Relaxed structures from a DFT study of Cl at the Σ7 (111) twist grain boundary in fcc Cu

They can include metastable forms and reference structures, such as a clean host or a free molecule. Learned potentials proposed many of the starting structures, and made any amorphous part.

A periodic cell (ClCu272), relaxed in r2SCAN with the first 42 atoms held:
273
Lattice="10.0342 5.7932 0 -10.0342 5.7932 0 0.9193 1.8469 27.0566" pbc="T T T"
Cu -2.649 2.04 0.041
Cu -4.966 2.892 0.038
Cu 1.723 2.892 0.038
Cu -0.711 3.716 0.015
Cu 5.978 3.716 0.015
Cu -7.898 6.226 0.034
Cu -1.209 6.226 0.034
Cu 5.481 6.226 0.034
Cu -5.994 7.833 0.041
Cu 0.696 7.833 0.041
Cu -1.621 8.685 0.038
Cu 2.634 9.509 0.015
Cu -0.296 1.278 0.087
Cu -3.052 4.601 0.088
Cu 3.637 4.601 0.088
Cu -5.489 5.315 0.107
Cu 1.201 5.315 0.107
Cu 7.89 5.315 0.107
Cu -3.64 7.071 0.087
Cu 3.049 7.071 0.087
Cu 0.293 10.394 0.088
Cu 1.228 2.668 24.914
Cu -2.705 5.989 24.91
Cu 3.984 5.988 24.91
Cu -4.551 7.746 24.891
Cu 2.138 7.746 24.891
Cu 8.828 7.746 24.891
Cu -2.117 8.461 24.914
Cu 4.572 8.461 24.914
Cu 0.64 11.782 24.91
Cu 3.565 3.552 24.982
Cu -0.69 4.374 24.962
Cu -5.063 5.232 24.956
Cu 1.626 5.232 24.956
Cu -6.964 6.836 24.963
Cu -0.274 6.836 24.963
Cu 6.415 6.836 24.963
Cu 0.22 9.345 24.982
Cu 6.91 9.345 24.982
Cu -4.034 10.167 24.962
Cu 2.655 10.167 24.962
Cu -1.718 11.024 24.956
Cu 2.633 1.787 2.116
Cu 0.251 2.633 2.107
Cu -2.138 3.435 2.105
Cu 4.553 3.434 2.105
Cu -4.521 4.266 2.13
Cu 2.169 4.265 2.13
Cu -6.94 5.098 2.11
Cu -0.249 5.098 2.11
Cu 6.441 5.097 2.114
Cu -9.316 5.942 2.127
Cu -2.625 5.944 2.127
Cu 4.065 5.941 2.127
Cu 1.668 6.749 2.13
Cu -5.021 6.751 2.13
Cu 8.357 6.75 2.13
Cu -0.71 7.581 2.116
Cu 5.978 7.579 2.117
Cu -3.093 8.425 2.11
Cu 3.596 8.425 2.106
Cu 1.207 9.227 2.105
Cu -1.176 10.058 2.133
Cu 1.196 1.518 4.173
Cu -1.186 2.338 4.173
Cu -3.573 3.161 4.177
Cu 3.115 3.162 4.177
Cu -5.968 3.995 4.172
Cu 0.722 3.995 4.178
Cu -1.666 4.82 4.17
Cu 5.02 4.815 4.174
Cu -4.056 5.65 4.182
Cu 2.633 5.643 4.18
Cu 9.32 5.649 4.185
Cu -6.449 6.473 4.177
Cu 0.241 6.472 4.179
Cu 6.931 6.472 4.181
Cu -2.142 7.31 4.178
Cu 4.546 7.307 4.175
Cu -4.531 8.131 4.176
Cu 2.158 8.131 4.172
Cu -0.229 8.954 4.181
Cu -2.622 9.788 4.183
Cu 1.672 10.61 4.173
Cu -0.238 1.235 6.24
Cu 1.675 2.887 6.24
Cu -0.712 3.717 6.239
Cu -3.087 4.545 6.22
Cu 3.588 4.534 6.24
Cu -5.49 5.372 6.234
Cu 1.201 5.367 6.243
Cu 7.887 5.37 6.248
Cu -7.892 6.206 6.217
Cu -1.186 6.199 6.239
Cu 5.5 6.189 6.235
Cu -3.575 7.03 6.238
Cu 3.108 7.009 6.22
Cu 0.722 7.848 6.239
Cu -5.969 7.851 6.238
Cu 7.414 7.851 6.238
Cu -1.665 8.68 6.246
Cu 5.023 8.676 6.232
Cu -4.057 9.505 6.243
Cu 2.627 9.506 6.23
Cu 0.237 10.333 6.24
Cu -4.501 4.263 8.245
Cu -6.945 5.12 8.244
Cu 3.572 8.37 8.245
Cu 0.236 2.616 8.303
Cu -2.143 3.434 8.304
Cu 4.541 3.433 8.306
Cu 2.155 4.255 8.305
Cu -0.229 5.095 8.303
Cu 6.457 5.088 8.307
Cu -2.618 5.918 8.294
Cu 4.063 5.91 8.292
Cu 1.678 6.743 8.307
Cu 8.369 6.747 8.306
Cu -5.008 6.752 8.302
Cu -7.404 7.576 8.301
Cu -0.711 7.571 8.305
Cu 5.98 7.564 8.299
Cu -3.102 8.405 8.308
Cu 1.192 9.228 8.303
Cu -1.193 10.054 8.309
Cu 0.716 11.717 8.294
Cu 4.541 7.223 10.348
Cu 1.18 1.518 10.36
Cu -1.181 2.335 10.385
Cu -3.511 3.118 10.382
Cu 3.098 3.16 10.385
Cu 0.72 3.989 10.371
Cu -1.651 4.817 10.365
Cu 5.032 4.791 10.361
Cu 2.63 5.618 10.368
Cu -3.994 5.673 10.355
Cu -6.451 6.545 10.378
Cu 0.246 6.458 10.38
Cu 6.947 6.464 10.38
Cu -2.138 7.317 10.359
Cu -4.538 8.132 10.387
Cu 2.092 8.082 10.387
Cu -0.245 8.941 10.386
Cu -2.625 9.78 10.382
Cu 1.613 10.642 10.353
Cu -0.734 11.428 10.365
Cl 4.08 9.782 10.563
Cu -3.015 4.507 12.433
Cu 3.647 4.484 12.422
Cu 5.499 6.229 12.387
Cu -7.903 6.277 12.407
Cu -1.178 6.259 12.399
Cu 3.056 6.939 12.427
Cu -3.607 6.98 12.406
Cu 9.736 6.975 12.415
Cu 0.286 10.302 12.411
Cu 1.63 2.894 12.461
Cu -0.685 3.726 12.459
Cu 1.207 5.34 12.466
Cu 7.904 5.34 12.473
Cu -5.966 7.847 12.499
Cu 0.72 7.86 12.496
Cu 7.397 7.851 12.497
Cu -1.714 8.68 12.467
Cu -4.034 9.524 12.464
Cu -5.446 5.387 12.59
Cu 4.987 8.63 12.583
Cu 2.607 9.534 12.579
Cu 2.627 2.401 14.608
Cu -1.729 3.247 14.602
Cu 0.692 4.071 14.578
Cu 3.029 4.963 14.646
Cu 1.175 6.57 14.602
Cu 7.889 6.578 14.604
Cu -0.724 8.173 14.61
Cu -5.091 9.057 14.601
Cu -2.654 9.866 14.579
Cu 4.039 9.863 14.627
Cu 0.279 1.629 14.652
Cu -3.669 4.953 14.652
Cu -1.239 5.667 14.67
Cu 5.465 5.679 14.674
Cu -5.512 6.601 14.653
Cu -3.083 7.432 14.659
Cu 3.617 7.438 14.656
Cu 5.998 8.185 14.665
Cu 1.587 9.024 14.655
Cu -0.314 10.739 14.651
Cu 2.125 11.45 14.669
Cu -0.263 2.99 16.679
Cu 2.12 3.801 16.676
Cu -2.188 4.622 16.7
Cu 4.502 4.633 16.703
Cu -6.462 5.46 16.704
Cu 0.226 5.454 16.683
Cu 6.923 5.46 16.681
Cu -4.081 6.301 16.707
Cu 2.605 6.305 16.693
Cu 9.304 6.3 16.698
Cu -8.371 7.11 16.696
Cu -1.692 7.107 16.703
Cu 5.001 7.112 16.712
Cu 0.686 7.932 16.7
Cu 7.396 7.939 16.7
Cu -5.997 7.952 16.697
Cu -3.616 8.79 16.678
Cu 3.076 8.783 16.702
Cu -1.225 9.587 16.674
Cu 5.469 9.593 16.702
Cu 1.159 10.419 16.712
Cu 1.174 2.708 18.748
Cu 5.952 4.366 18.749
Cu 1.654 5.191 18.749
Cu -2.175 8.5 18.747
Cu -1.688 10.982 18.747
Cu -3.128 3.53 18.763
Cu 3.558 3.535 18.756
Cu -0.738 4.361 18.751
Cu -5.034 5.19 18.763
Cu -2.65 6.013 18.762
Cu 4.038 6.019 18.761
Cu -6.947 6.846 18.76
Cu -0.261 6.839 18.757
Cu 6.433 6.841 18.758
Cu -4.56 7.679 18.754
Cu 2.126 7.674 18.758
Cu 8.823 7.676 18.753
Cu 4.516 8.501 18.762
Cu 0.211 9.323 18.758
Cu 2.607 10.157 18.764
Cu 0.699 11.81 18.76
Cu -1.695 3.258 20.82
Cu 0.698 4.092 20.811
Cu -3.603 4.914 20.825
Cu 3.085 4.916 20.82
Cu -1.217 5.737 20.819
Cu 5.472 5.74 20.817
Cu -5.52 6.575 20.817
Cu 1.168 6.573 20.817
Cu 7.86 6.574 20.814
Cu -3.129 7.399 20.811
Cu 3.559 7.399 20.814
Cu 10.251 7.399 20.811
Cu -7.432 8.229 20.821
Cu -0.745 8.226 20.819
Cu 5.947 8.226 20.823
Cu -5.04 9.054 20.817
Cu 1.647 9.052 20.821
Cu -2.646 9.886 20.81
Cu 4.043 9.886 20.822
Cu -0.259 10.708 20.82
Cu 2.128 11.534 20.822
Cu -0.245 2.997 22.865
Cu 2.135 3.827 22.891
Cu -2.163 4.63 22.89
Cu 4.526 4.63 22.888
Cu 0.217 5.474 22.88
Cu 6.907 5.475 22.878
Cu -4.092 6.304 22.868
Cu 2.597 6.304 22.867
Cu -8.386 7.114 22.871
Cu -1.697 7.113 22.871
Cu 4.993 7.113 22.871
Cu -6.009 7.958 22.885
Cu 0.679 7.957 22.885
Cu 7.37 7.957 22.886
Cu -3.591 8.791 22.864
Cu 3.098 8.79 22.867
Cu -1.21 9.62 22.889
Cu 5.481 9.62 22.894
Cu 1.18 10.423 22.89
Cu 3.562 11.269 22.882
Cu -0.747 12.098 22.867

A periodic cell (ClCu273), relaxed in r2SCAN with the first 42 atoms held:
274
Lattice="10.0342 5.7932 0 -10.0342 5.7932 0 0.9193 1.8469 27.0566" pbc="T T T"
Cu -2.649 2.04 0.041
Cu -4.966 2.892 0.038
Cu 1.723 2.892 0.038
Cu -0.711 3.716 0.015
Cu 5.978 3.716 0.015
Cu -7.898 6.226 0.034
Cu -1.209 6.226 0.034
Cu 5.481 6.226 0.034
Cu -5.994 7.833 0.041
Cu 0.696 7.833 0.041
Cu -1.621 8.685 0.038
Cu 2.634 9.509 0.015
Cu -0.296 1.278 0.087
Cu -3.052 4.601 0.088
Cu 3.637 4.601 0.088
Cu -5.489 5.315 0.107
Cu 1.201 5.315 0.107
Cu 7.89 5.315 0.107
Cu -3.64 7.071 0.087
Cu 3.049 7.071 0.087
Cu 0.293 10.394 0.088
Cu 1.228 2.668 24.914
Cu -2.705 5.989 24.91
Cu 3.984 5.988 24.91
Cu -4.551 7.746 24.891
Cu 2.138 7.746 24.891
Cu 8.828 7.746 24.891
Cu -2.117 8.461 24.914
Cu 4.572 8.461 24.914
Cu 0.64 11.782 24.91
Cu 3.565 3.552 24.982
Cu -0.69 4.374 24.962
Cu -5.063 5.232 24.956
Cu 1.626 5.232 24.956
Cu -6.964 6.836 24.963
Cu -0.274 6.836 24.963
Cu 6.415 6.836 24.963
Cu 0.22 9.345 24.982
Cu 6.91 9.345 24.982
Cu -4.034 10.167 24.962
Cu 2.655 10.167 24.962
Cu -1.718 11.024 24.956
Cu 2.635 1.788 2.111
Cu 0.252 2.634 2.102
Cu -2.138 3.438 2.102
Cu 4.553 3.435 2.099
Cu -4.522 4.268 2.128
Cu 2.169 4.266 2.126
Cu -6.94 5.098 2.106
Cu -0.251 5.098 2.108
Cu 6.44 5.098 2.107
Cu -9.315 5.945 2.118
Cu -2.626 5.944 2.127
Cu 4.064 5.945 2.122
Cu -5.02 6.751 2.126
Cu 1.667 6.75 2.124
Cu 8.357 6.753 2.124
Cu -0.713 7.58 2.114
Cu 5.978 7.582 2.11
Cu -3.093 8.426 2.105
Cu 3.596 8.428 2.103
Cu 1.205 9.229 2.099
Cu -1.177 10.061 2.126
Cu 1.202 1.517 4.163
Cu -1.185 2.346 4.163
Cu -3.575 3.168 4.169
Cu 3.118 3.164 4.166
Cu -5.97 4.001 4.169
Cu 0.721 3.998 4.169
Cu -1.67 4.823 4.172
Cu 5.02 4.822 4.163
Cu -4.056 5.652 4.182
Cu 2.632 5.65 4.172
Cu 9.322 5.657 4.17
Cu -6.447 6.473 4.168
Cu 0.239 6.475 4.17
Cu 6.929 6.479 4.166
Cu -2.145 7.312 4.176
Cu 4.543 7.314 4.166
Cu -4.529 8.134 4.167
Cu 2.155 8.134 4.161
Cu -0.234 8.959 4.167
Cu -2.622 9.793 4.169
Cu 1.67 10.615 4.16
Cu -0.228 1.247 6.217
Cu -2.62 2.07 6.217
Cu 1.68 2.889 6.217
Cu -0.713 3.724 6.234
Cu -3.103 4.546 6.235
Cu 3.588 4.545 6.218
Cu -5.491 5.373 6.237
Cu 1.195 5.373 6.225
Cu 7.887 5.382 6.219
Cu -7.88 6.193 6.216
Cu -1.192 6.203 6.234
Cu 5.496 6.205 6.216
Cu -3.58 7.032 6.236
Cu 3.107 7.03 6.217
Cu -5.965 7.85 6.219
Cu 0.713 7.858 6.217
Cu -1.671 8.687 6.236
Cu 5.02 8.691 6.221
Cu -4.057 9.514 6.222
Cu 2.624 9.512 6.215
Cu 0.231 10.345 6.217
Cu 0.253 2.628 8.287
Cu -2.146 3.445 8.296
Cu 4.54 3.433 8.266
Cu -4.538 4.263 8.299
Cu 2.152 4.267 8.268
Cu -6.927 5.083 8.286
Cu -0.231 5.104 8.3
Cu 6.452 5.103 8.267
Cu -2.626 5.926 8.289
Cu 4.061 5.925 8.27
Cu -5.014 6.749 8.297
Cu 1.666 6.757 8.263
Cu 8.389 6.77 8.26
Cu -7.405 7.553 8.262
Cu -0.719 7.585 8.296
Cu 5.981 7.587 8.261
Cu -3.113 8.415 8.299
Cu 3.58 8.41 8.264
Cu 1.167 9.254 8.257
Cu -1.21 10.073 8.288
Cu 0.717 11.722 8.267
Cu 1.182 1.507 10.332
Cu 3.082 3.089 10.273
Cu -1.656 4.833 10.347
Cu 5.014 4.804 10.313
Cu -4.057 5.626 10.348
Cu 2.617 5.656 10.312
Cu 7.014 6.497 10.262
Cu -2.169 7.315 10.345
Cu 4.552 7.31 10.309
Cu 2.089 8.203 10.257
Cu 1.67 10.636 10.332
Cu -0.701 11.438 10.334
Cu -1.167 2.366 10.357
Cu -3.571 3.148 10.364
Cu 0.737 4.005 10.361
Cu -6.437 6.443 10.355
Cu 0.25 6.501 10.362
Cu -4.558 8.126 10.364
Cu -0.278 8.972 10.359
Cu -2.645 9.805 10.363
Cu 4.056 9.768 10.359
Cu 3.469 4.268 12.237
Cu 5.807 6.228 12.216
Cu 2.905 7.281 12.207
Cu -0.706 3.758 12.437
Cu -3.039 4.522 12.401
Cu -5.459 5.353 12.445
Cu 1.151 5.376 12.427
Cu -7.892 6.272 12.381
Cu -1.214 6.26 12.385
Cu -3.622 6.965 12.396
Cu 9.754 6.98 12.392
Cu -1.725 8.67 12.446
Cu 5.025 8.729 12.418
Cu -4.033 9.468 12.423
Cu 0.305 10.319 12.393
Cu 1.554 2.852 12.466
Cu 7.99 5.305 12.468
Cu -5.959 7.788 12.471
Cu 0.635 7.892 12.478
Cu 7.465 7.905 12.473
Cu 2.647 9.641 12.462
Cl 4.059 5.958 13.514
Cu 2.63 2.276 14.581
Cu -1.74 3.249 14.596
Cu 0.619 4.03 14.569
Cu -3.646 4.951 14.643
Cu 1.129 6.541 14.617
Cu -5.482 6.562 14.601
Cu 7.964 6.61 14.577
Cu -3.063 7.399 14.647
Cu -0.724 8.156 14.608
Cu 5.985 8.239 14.624
Cu -5.028 8.982 14.623
Cu 1.54 9.066 14.576
Cu -2.59 9.808 14.569
Cu 4.054 9.921 14.572
Cu -0.303 10.729 14.647
Cu 0.28 1.605 14.653
Cu -1.243 5.659 14.662
Cu 2.113 11.44 14.66
Cu 2.891 4.641 14.825
Cu 5.779 5.686 14.846
Cu 3.453 7.644 14.801
Cu -0.298 2.956 16.687
Cu -2.19 4.61 16.7
Cu 4.528 4.613 16.74
Cu 0.227 5.426 16.685
Cu -6.46 5.481 16.689
Cu -4.079 6.299 16.696
Cu 2.598 6.268 16.728
Cu 9.315 6.281 16.71
Cu -8.384 7.084 16.712
Cu -1.678 7.094 16.7
Cu 4.993 7.122 16.736
Cu -5.999 7.949 16.686
Cu 0.716 7.92 16.683
Cu 7.37 7.914 16.684
Cu -3.593 8.78 16.681
Cu -1.188 9.562 16.687
Cu 5.457 9.593 16.683
Cu 1.161 10.418 16.712
Cu 2.07 3.726 16.783
Cu 6.997 5.43 16.789
Cu 3.062 8.835 16.763
Cu -0.253 6.829 18.75
Cu -4.559 7.67 18.747
Cu -2.166 8.49 18.75
Cu 1.148 2.679 18.787
Cu -3.133 3.519 18.751
Cu 3.559 3.521 18.786
Cu -0.739 4.347 18.753
Cu -5.034 5.186 18.752
Cu 1.646 5.177 18.783
Cu -2.647 6.006 18.758
Cu 4.042 6.006 18.778
Cu -6.948 6.849 18.761
Cu 6.431 6.831 18.784
Cu 2.133 7.666 18.775
Cu 8.804 7.654 18.759
Cu 4.52 8.502 18.78
Cu 0.232 9.306 18.762
Cu -4.074 10.138 18.788
Cu 2.611 10.17 18.78
Cu -1.663 10.96 18.79
Cu 0.698 11.797 18.778
Cu -1.696 3.252 20.817
Cu 0.693 4.084 20.831
Cu -3.602 4.909 20.819
Cu 3.085 4.91 20.836
Cu -1.216 5.733 20.816
Cu 5.473 5.731 20.834
Cu -5.518 6.569 20.813
Cu 1.168 6.57 20.824
Cu 7.86 6.563 20.831
Cu -3.127 7.393 20.809
Cu 3.564 7.394 20.825
Cu 10.241 7.387 20.826
Cu -7.437 8.221 20.836
Cu -0.74 8.219 20.817
Cu 5.95 8.222 20.83
Cu -5.04 9.042 20.83
Cu 1.656 9.049 20.832
Cu -2.64 9.873 20.832
Cu 4.048 9.886 20.829
Cu -0.249 10.695 20.837
Cu 2.131 11.534 20.83
Cu -0.249 2.993 22.872
Cu 2.135 3.824 22.899
Cu -2.164 4.627 22.887
Cu 4.526 4.624 22.896
Cu 0.216 5.472 22.884
Cu 6.907 5.47 22.888
Cu -4.09 6.302 22.865
Cu 2.597 6.302 22.873
Cu -8.388 7.11 22.878
Cu -1.696 7.11 22.87
Cu 4.995 7.11 22.878
Cu -6.01 7.953 22.888
Cu 0.68 7.955 22.887
Cu 7.372 7.954 22.888
Cu -3.59 8.784 22.87
Cu 3.102 8.787 22.872
Cu -1.207 9.613 22.898
Cu 5.483 9.618 22.896
Cu 1.185 10.421 22.897
Cu 3.564 11.268 22.886
Cu -0.747 12.091 22.875

A slab (ClCu273), relaxed in r2SCAN with the first 42 atoms held:
274
Lattice="10.0342 5.7932 0 -10.0342 5.7932 0 0 0 37.83" pbc="T T F"
Cu -1.196 1.985 16.758
Cu 1.238 2.7 16.771
Cu -3.12 3.577 16.845
Cu 3.57 3.576 16.845
Cu -7.377 4.401 16.824
Cu -0.688 4.401 16.824
Cu 6.002 4.401 16.824
Cu -5.055 5.263 16.818
Cu 1.634 5.263 16.818
Cu 8.324 5.262 16.818
Cu -9.389 6.02 16.764
Cu -2.7 6.02 16.764
Cu 3.989 6.02 16.764
Cu -6.956 6.858 16.823
Cu -0.267 6.858 16.823
Cu 6.422 6.858 16.823
Cu -4.541 7.778 16.758
Cu 2.148 7.778 16.758
Cu -2.107 8.493 16.771
Cu 4.583 8.493 16.771
Cu 0.225 9.37 16.845
Cu -6.488 5.548 18.933
Cu 0.201 5.548 18.933
Cu 6.891 5.547 18.933
Cu -1.233 1.346 19.019
Cu -3.642 2.269 18.954
Cu 3.047 2.269 18.954
Cu 0.613 3.101 19.006
Cu -1.733 3.868 18.957
Cu 4.956 3.868 18.957
Cu -4.057 4.72 18.957
Cu 2.633 4.72 18.957
Cu -8.827 6.426 19.011
Cu -2.138 6.426 19.011
Cu 4.552 6.426 19.011
Cu -4.577 7.139 19.019
Cu 2.112 7.139 19.019
Cu -0.297 8.062 18.954
Cu -2.732 8.894 19.006
Cu 3.957 8.894 19.006
Cu 1.612 9.661 18.957
Cu -0.712 10.513 18.957
Cl 4.522 8.535 4.646
Cu 0.216 1.64 6.519
Cu -4.026 2.454 6.453
Cu 2.599 2.466 6.52
Cu -1.673 3.301 6.52
Cu 4.991 3.286 6.517
Cu 0.693 4.117 6.521
Cu -6.019 4.177 6.451
Cu 3.076 4.922 6.52
Cu -3.58 4.983 6.537
Cu 5.486 5.732 6.537
Cu -7.928 5.792 6.52
Cu -1.214 5.778 6.518
Cu -5.518 6.627 6.519
Cu 1.146 6.593 6.519
Cu 7.879 6.588 6.52
Cu -3.129 7.44 6.515
Cu 3.518 7.384 6.452
Cu -0.751 8.256 6.517
Cu 1.602 9.093 6.536
Cu -2.646 9.907 6.517
Cu -0.269 10.744 6.518
Cu -2.674 2.191 8.523
Cu -4.57 3.837 8.531
Cu -6.469 5.478 8.523
Cu 2.616 6.342 8.522
Cu 4.989 7.162 8.53
Cu 3.089 8.807 8.53
Cu -0.737 0.533 8.564
Cu 1.648 1.362 8.566
Cu -0.263 3.013 8.566
Cu 2.123 3.843 8.567
Cu -2.176 4.667 8.562
Cu 4.512 4.672 8.562
Cu 0.211 5.494 8.566
Cu 6.906 5.5 8.562
Cu -4.09 6.327 8.56
Cu -1.698 7.153 8.561
Cu -6.001 7.985 8.565
Cu 0.691 7.978 8.561
Cu -3.609 8.809 8.561
Cu -1.219 9.636 8.562
Cu 1.172 10.464 8.562
Cu -1.23 1.912 10.6
Cu 1.172 2.739 10.62
Cu -3.133 3.564 10.609
Cu 3.561 3.567 10.618
Cu -7.425 4.389 10.607
Cu -0.74 4.392 10.617
Cu 5.949 4.393 10.614
Cu -5.039 5.217 10.606
Cu 1.658 5.232 10.602
Cu 8.337 5.224 10.615
Cu -9.339 6.047 10.614
Cu -2.651 6.047 10.611
Cu 4.04 6.052 10.605
Cu -6.948 6.865 10.601
Cu -0.26 6.878 10.615
Cu 6.422 6.879 10.607
Cu -4.563 7.701 10.613
Cu 2.131 7.706 10.604
Cu -2.173 8.532 10.617
Cu 4.517 8.532 10.603
Cu 0.218 9.359 10.616
Cu 0.215 1.64 12.664
Cu -4.084 2.47 12.675
Cu 2.608 2.465 12.674
Cu -1.693 3.292 12.677
Cu 4.998 3.29 12.677
Cu -5.988 4.125 12.671
Cu 0.704 4.129 12.67
Cu -3.601 4.95 12.676
Cu 3.09 4.951 12.677
Cu -7.903 5.772 12.674
Cu -1.213 5.774 12.674
Cu 5.474 5.774 12.673
Cu -5.519 6.606 12.673
Cu 1.173 6.609 12.673
Cu 7.858 6.61 12.674
Cu -3.126 7.432 12.67
Cu 3.564 7.433 12.665
Cu -0.738 8.263 12.68
Cu 1.654 9.086 12.676
Cu -2.644 9.92 12.676
Cu -0.257 10.744 12.677
Cu -0.743 0.544 14.725
Cu 1.654 1.352 14.724
Cu -2.659 2.195 14.747
Cu -0.239 3.027 14.722
Cu -4.547 3.858 14.748
Cu 2.143 3.857 14.746
Cu -2.158 4.66 14.745
Cu 4.531 4.659 14.745
Cu -6.467 5.503 14.739
Cu 0.223 5.504 14.739
Cu 6.911 5.505 14.739
Cu -4.088 6.336 14.725
Cu 2.603 6.337 14.724
Cu -1.689 7.144 14.727
Cu 5 7.144 14.726
Cu -6.003 7.987 14.747
Cu 0.688 7.987 14.746
Cu -3.585 8.819 14.725
Cu 3.105 8.819 14.724
Cu -1.202 9.652 14.749
Cu 1.186 10.454 14.745
Cu -3.145 3.61 21.04
Cu 3.544 3.61 21.04
Cu -5.528 4.453 21.031
Cu 1.161 4.453 21.031
Cu -7.916 5.257 21.03
Cu -1.227 5.257 21.03
Cu 5.463 5.256 21.03
Cu -6.028 6.92 21.034
Cu 0.661 6.92 21.034
Cu 7.35 6.92 21.034
Cu 0.2 9.403 21.04
Cu -2.184 10.246 21.031
Cu -0.267 0.295 21.054
Cu 1.63 1.972 21.053
Cu -0.767 2.778 21.053
Cu -3.611 6.089 21.054
Cu 3.078 6.089 21.055
Cu -1.714 7.765 21.053
Cu 4.975 7.765 21.053
Cu -4.112 8.571 21.053
Cu 2.578 8.571 21.053
Cu 0.196 1.676 23.114
Cu -2.196 2.501 23.108
Cu -4.582 3.336 23.107
Cu 2.108 3.336 23.108
Cu -6.968 4.158 23.103
Cu -0.279 4.158 23.104
Cu 6.411 4.158 23.104
Cu -2.666 4.984 23.108
Cu 4.023 4.984 23.107
Cu -5.06 5.816 23.105
Cu 1.629 5.816 23.105
Cu 8.319 5.816 23.105
Cu -7.451 6.64 23.104
Cu -0.762 6.639 23.104
Cu 5.927 6.64 23.104
Cu -3.148 7.469 23.113
Cu 3.541 7.469 23.114
Cu -5.541 8.294 23.108
Cu 1.148 8.294 23.107
Cu -1.237 9.129 23.108
Cu 0.679 10.777 23.107
Cu -1.239 1.396 25.175
Cu -3.629 2.224 25.172
Cu 3.06 2.223 25.172
Cu 0.673 3.052 25.174
Cu -1.715 3.878 25.172
Cu 4.974 3.878 25.172
Cu -4.105 4.708 25.172
Cu 2.584 4.708 25.173
Cu -6.495 5.534 25.17
Cu 0.195 5.534 25.171
Cu 6.884 5.534 25.171
Cu -8.883 6.361 25.174
Cu -2.194 6.361 25.174
Cu 4.495 6.361 25.174
Cu -4.584 7.189 25.175
Cu 2.106 7.189 25.174
Cu -0.284 8.017 25.172
Cu -2.672 8.845 25.174
Cu 4.018 8.845 25.174
Cu 1.629 9.671 25.172
Cu -0.76 10.501 25.172
Cu -0.287 0.289 27.239
Cu 1.624 1.944 27.239
Cu -0.765 2.772 27.239
Cu -3.154 3.6 27.237
Cu 3.535 3.6 27.238
Cu -5.543 4.428 27.238
Cu 1.146 4.428 27.238
Cu -7.932 5.254 27.238
Cu -1.242 5.254 27.238
Cu 5.447 5.255 27.238
Cu -3.632 6.083 27.239
Cu 3.058 6.083 27.239
Cu -6.022 6.91 27.238
Cu 0.668 6.91 27.238
Cu 7.357 6.91 27.238
Cu -1.721 7.737 27.239
Cu 4.969 7.737 27.239
Cu -4.11 8.565 27.239
Cu 2.58 8.565 27.239
Cu 0.191 9.393 27.237
Cu -2.198 10.221 27.238
Cu 0.192 1.663 29.298
Cu -2.197 2.49 29.297
Cu -4.586 3.318 29.297
Cu 2.104 3.318 29.297
Cu -6.975 4.146 29.297
Cu -0.285 4.145 29.297
Cu 6.404 4.146 29.297
Cu -2.674 4.973 29.297
Cu 4.015 4.973 29.297
Cu -5.064 5.801 29.297
Cu 1.626 5.801 29.297
Cu 8.315 5.801 29.297
Cu -7.453 6.628 29.297
Cu -0.763 6.628 29.297
Cu 5.926 6.628 29.297
Cu -3.152 7.456 29.298
Cu 3.537 7.456 29.298
Cu -5.542 8.284 29.297
Cu 1.148 8.283 29.297
Cu -1.241 9.111 29.297
Cu 0.67 10.766 29.297
Cu -1.239 1.386 31.339
Cu -3.628 2.213 31.339
Cu 3.061 2.213 31.339
Cu 0.672 3.041 31.34
Cu -1.717 3.868 31.339
Cu 4.972 3.869 31.339
Cu -4.106 4.696 31.339
Cu 2.583 4.696 31.339
Cu -6.495 5.523 31.339
Cu 0.194 5.523 31.339
Cu 6.884 5.524 31.339
Cu -8.884 6.351 31.339
Cu -2.195 6.351 31.339
Cu 4.495 6.351 31.34
Cu -4.584 7.179 31.339
Cu 2.105 7.179 31.339
Cu -0.283 8.006 31.339
Cu -2.673 8.834 31.339
Cu 4.017 8.834 31.339
Cu 1.628 9.662 31.339
Cu -0.761 10.489 31.339
